Relaxed structures: R-3m MgCN2(01-12) on P42/mnm SnO2(110)

4 cells of MgCN2(01-12) on 3 of SnO2(110), with [2-1-10] along [001]; the film is strained by −0.5% and −1.2% in the plane and +2.0% along its normal. The learned potential PET-MAD placed the film on the substrate, for up to three pairs of terminations. DFT then relaxed up to 6 Å on each side of the interface, with the rest of the substrate held and the rest of the film rigid, and the same atoms of each slab alone.

The interface (28 C, 28 Mg, 56 N, 72 O and 36 Sn atoms), relaxed in r2SCAN+rVV10:
220
Lattice="3.2048 0 0 0 20.1608 0 0 0 51.2" pbc="T T F"
O 3.204 0 6.733
O 3.204 6.721 6.733
O 3.204 13.441 6.733
O 1.602 2.111 7.907
O 1.602 4.6 7.904
Sn 1.602 6.716 7.899
O 1.602 8.831 7.907
O 1.602 11.32 7.904
Sn 1.602 13.437 7.899
O 1.602 15.552 7.907
O 1.602 18.04 7.904
Sn 1.602 20.157 7.899
Sn 3.204 3.356 8.169
Sn 3.204 10.076 8.169
Sn 3.204 16.796 8.169
O 0.001 6.716 9.346
O 0.001 13.437 9.346
O 0.001 20.157 9.346
O 3.204 3.359 10.162
O 3.204 10.08 10.162
O 3.204 16.8 10.162
O 1.603 1.313 11.44
O 1.602 5.403 11.441
Sn 0 6.718 11.393
O 1.603 8.033 11.44
O 1.602 12.123 11.441
Sn 0 13.438 11.393
O 1.603 14.753 11.44
O 1.602 18.843 11.441
Sn 0 20.158 11.393
Sn 1.602 3.358 11.482
Sn 1.602 10.078 11.482
Sn 1.602 16.798 11.482
O 0 3.36 12.739
O 0 10.08 12.739
O 0 16.801 12.739
O 0 0 13.487
O 0 6.72 13.487
O 0 13.441 13.487
Sn 1.602 0 14.793
O 1.602 2.054 14.793
Sn 0 3.36 14.793
O 1.602 4.666 14.793
Sn 1.602 6.72 14.793
O 1.602 8.774 14.793
Sn 0 10.08 14.793
O 1.602 11.386 14.793
Sn 1.602 13.441 14.793
O 1.602 15.495 14.793
Sn 0 16.801 14.793
O 1.602 18.107 14.793
O 0 0 16.099
O 0 6.72 16.099
O 0 13.441 16.099
O 0 3.36 16.847
O 0 10.08 16.847
O 0 16.801 16.847
Sn 0 0 18.153
O 1.602 1.306 18.153
Sn 1.602 3.36 18.153
O 1.602 5.414 18.153
Sn 0 6.72 18.153
O 1.602 8.026 18.153
Sn 1.602 10.08 18.153
O 1.602 12.134 18.153
Sn 0 13.441 18.153
O 1.602 14.747 18.153
Sn 1.602 16.801 18.153
O 1.602 18.855 18.153
O 0 3.36 19.459
O 0 10.08 19.459
O 0 16.801 19.459
O 0 0 20.207
O 0 6.72 20.207
O 0 13.441 20.207
Sn 1.606 0.008 21.46
O 1.609 2.038 21.473
Sn 0.006 3.357 21.528
O 1.607 4.65 21.522
Sn 1.598 6.715 21.535
O 1.6 8.788 21.525
Sn 3.203 10.079 21.532
O 1.601 11.41 21.504
Sn 1.6 13.44 21.467
O 1.604 15.485 21.492
Sn 0.003 16.793 21.539
O 1.606 18.112 21.541
O 0.008 0.024 22.773
O 3.196 6.706 22.82
O 3.199 13.489 22.805
O 0.033 3.223 23.568
O 0.005 10.177 23.58
O 0.014 16.712 23.595
Sn 0.026 0.048 24.754
O 1.581 5.407 24.796
O 1.569 7.96 24.779
Sn 3.18 13.402 24.788
Sn 1.663 3.388 24.931
Sn 3.173 6.684 24.923
Sn 1.626 9.988 24.931
O 1.578 12.13 24.949
O 1.626 18.95 24.884
O 1.633 1.287 25.033
Sn 1.63 16.841 24.994
O 1.586 14.683 25.144
O 0.077 3.467 26.157
O 0.039 9.785 26.175
O 0.034 17.1 26.166
N 2.92 6.778 27.089
C 2.463 5.835 27.774
N 2.061 12.029 27.823
Mg 0.147 8.632 27.958
N 1.851 1.923 28.06
Mg 0.261 3.263 28.146
C 1.795 0.726 28.183
C 1.906 10.896 28.212
Mg 0.109 18.207 28.195
N 1.68 16.923 28.33
N 1.74 19.655 28.328
N 2.04 4.932 28.461
Mg 0.444 13.25 28.465
C 1.869 15.758 28.474
N 1.743 9.746 28.63
N 2.059 14.551 28.668
N 0.197 7.956 30.14
N 0.312 3.083 30.333
N 0.388 13.009 30.531
N 0.188 18.165 30.456
C 0.254 6.881 30.715
C 0.274 1.944 30.778
Mg 1.911 4.428 30.781
Mg 1.818 9.325 30.765
Mg 1.809 19.518 30.766
C 0.305 11.857 30.915
Mg 1.962 14.449 30.861
C 0.257 17.025 30.877
N 0.232 0.802 31.223
N 0.311 5.804 31.297
N 0.22 10.701 31.301
N 0.333 15.871 31.291
N 1.877 3.944 32.916
N 1.877 8.984 32.916
N 1.877 14.024 32.916
N 1.877 19.064 32.916
Mg 0.274 0.336 33.462
C 1.877 2.857 33.464
Mg 0.274 5.376 33.462
C 1.877 7.897 33.464
Mg 0.274 10.416 33.462
C 1.877 12.937 33.464
Mg 0.274 15.457 33.462
C 1.877 17.977 33.464
N 1.878 1.769 34.012
N 1.878 6.809 34.012
N 1.878 11.85 34.012
N 1.878 16.89 34.012
N 0.275 4.977 35.578
N 0.275 10.017 35.578
N 0.275 15.058 35.578
N 0.275 20.098 35.578
Mg 1.876 1.369 36.125
C 0.275 3.89 36.127
Mg 1.876 6.41 36.125
C 0.275 8.93 36.127
Mg 1.876 11.45 36.125
C 0.275 13.971 36.127
Mg 1.876 16.49 36.125
C 0.275 19.011 36.127
N 0.275 2.802 36.674
N 0.275 7.843 36.674
N 0.275 12.883 36.674
N 0.275 17.923 36.674
N 1.877 0.97 38.241
N 1.877 6.011 38.241
N 1.877 11.051 38.241
N 1.877 16.091 38.241
Mg 0.274 2.403 38.787
C 1.877 4.923 38.789
Mg 0.274 7.443 38.787
C 1.877 9.964 38.789
Mg 0.274 12.483 38.787
C 1.877 15.004 38.789
Mg 0.274 17.523 38.787
C 1.877 20.044 38.789
N 1.878 3.836 39.337
N 1.878 8.876 39.337
N 1.878 13.916 39.337
N 1.878 18.956 39.337
N 0.274 1.981 40.942
N 0.274 7.022 40.942
N 0.274 12.062 40.942
N 0.274 17.102 40.942
C 0.274 0.851 41.402
C 0.274 5.891 41.402
C 0.274 10.931 41.402
C 0.274 15.971 41.402
Mg 1.876 3.376 41.462
Mg 1.876 8.416 41.462
Mg 1.876 13.457 41.462
Mg 1.876 18.497 41.462
N 0.275 4.766 41.866
N 0.275 9.806 41.866
N 0.275 14.847 41.866
N 0.275 19.887 41.866
N 1.877 3.085 43.701
N 1.877 8.125 43.701
N 1.877 13.165 43.701
N 1.877 18.206 43.701
Mg 0.275 4.508 43.986
Mg 0.275 9.548 43.986
Mg 0.275 14.588 43.986
Mg 0.275 19.628 43.986
C 1.877 1.915 44.103
C 1.877 6.955 44.103
C 1.877 11.995 44.103
C 1.877 17.035 44.103
N 1.879 0.761 44.464
N 1.879 5.801 44.464
N 1.879 10.841 44.464
N 1.879 15.882 44.464

The strained slab of R-3m MgCN2(01-12) alone (28 C, 28 Mg and 56 N atoms), relaxed in r2SCAN+rVV10:
112
Lattice="3.2048 0 0 0 20.1608 0 0 0 30.24" pbc="T T F"
N 1.876 1.936 6.763
N 1.881 6.976 6.763
N 1.877 12.016 6.763
N 1.878 17.056 6.763
C 1.877 0.782 7.133
C 1.878 5.822 7.133
C 1.878 10.862 7.133
C 1.877 15.902 7.133
Mg 0.274 3.226 7.264
Mg 0.278 8.266 7.263
Mg 0.274 13.307 7.263
Mg 0.275 18.347 7.264
N 1.876 4.649 7.531
N 1.88 9.689 7.53
N 1.877 14.729 7.53
N 1.878 19.77 7.531
N 0.274 2.965 9.37
N 0.277 8.005 9.37
N 0.274 13.045 9.37
N 0.275 18.085 9.37
C 0.275 1.835 9.83
Mg 1.877 4.355 9.78
C 0.276 6.875 9.83
Mg 1.879 9.395 9.779
C 0.275 11.915 9.83
Mg 1.877 14.435 9.779
C 0.275 16.956 9.83
Mg 1.878 19.476 9.779
N 0.275 0.702 10.289
N 0.275 5.742 10.289
N 0.276 10.782 10.289
N 0.275 15.822 10.289
N 1.878 3.903 11.907
N 1.878 8.943 11.907
N 1.878 13.984 11.907
N 1.878 19.024 11.907
Mg 0.275 0.295 12.453
C 1.878 2.816 12.455
Mg 0.275 5.336 12.453
C 1.878 7.856 12.455
Mg 0.275 10.376 12.453
C 1.878 12.897 12.455
Mg 0.275 15.416 12.453
C 1.878 17.937 12.455
N 1.879 1.728 13.003
N 1.879 6.769 13.003
N 1.879 11.809 13.003
N 1.879 16.849 13.003
N 0.276 4.937 14.569
N 0.276 9.977 14.569
N 0.276 15.017 14.569
N 0.276 20.057 14.569
Mg 1.878 1.329 15.116
C 0.276 3.849 15.118
Mg 1.878 6.369 15.116
C 0.276 8.89 15.118
Mg 1.878 11.409 15.116
C 0.276 13.93 15.118
Mg 1.878 16.45 15.116
C 0.276 18.97 15.118
N 0.276 2.762 15.665
N 0.276 7.802 15.665
N 0.276 12.842 15.665
N 0.276 17.882 15.665
N 1.878 0.93 17.232
N 1.878 5.97 17.232
N 1.878 11.01 17.232
N 1.878 16.05 17.232
Mg 0.275 2.362 17.778
C 1.878 4.883 17.78
Mg 0.275 7.402 17.778
C 1.878 9.923 17.78
Mg 0.275 12.443 17.778
C 1.878 14.963 17.78
Mg 0.275 17.483 17.778
C 1.878 20.003 17.78
N 1.879 3.795 18.328
N 1.879 8.835 18.328
N 1.879 13.876 18.328
N 1.879 18.916 18.328
N 0.275 1.941 19.933
N 0.275 6.981 19.933
N 0.275 12.021 19.933
N 0.275 17.061 19.933
C 0.275 0.81 20.393
C 0.275 5.85 20.393
C 0.275 10.89 20.393
C 0.275 15.931 20.393
Mg 1.877 3.336 20.453
Mg 1.877 8.376 20.453
Mg 1.877 13.416 20.453
Mg 1.877 18.456 20.453
N 0.276 4.726 20.857
N 0.276 9.766 20.857
N 0.276 14.806 20.857
N 0.276 19.846 20.857
N 1.878 3.044 22.692
N 1.878 8.085 22.692
N 1.878 13.125 22.692
N 1.878 18.165 22.692
Mg 0.276 4.467 22.977
Mg 0.276 9.507 22.977
Mg 0.276 14.547 22.977
Mg 0.276 19.588 22.977
C 1.878 1.874 23.094
C 1.878 6.914 23.094
C 1.878 11.954 23.094
C 1.878 16.995 23.094
N 1.88 0.721 23.455
N 1.88 5.761 23.455
N 1.88 10.801 23.455
N 1.88 15.841 23.455
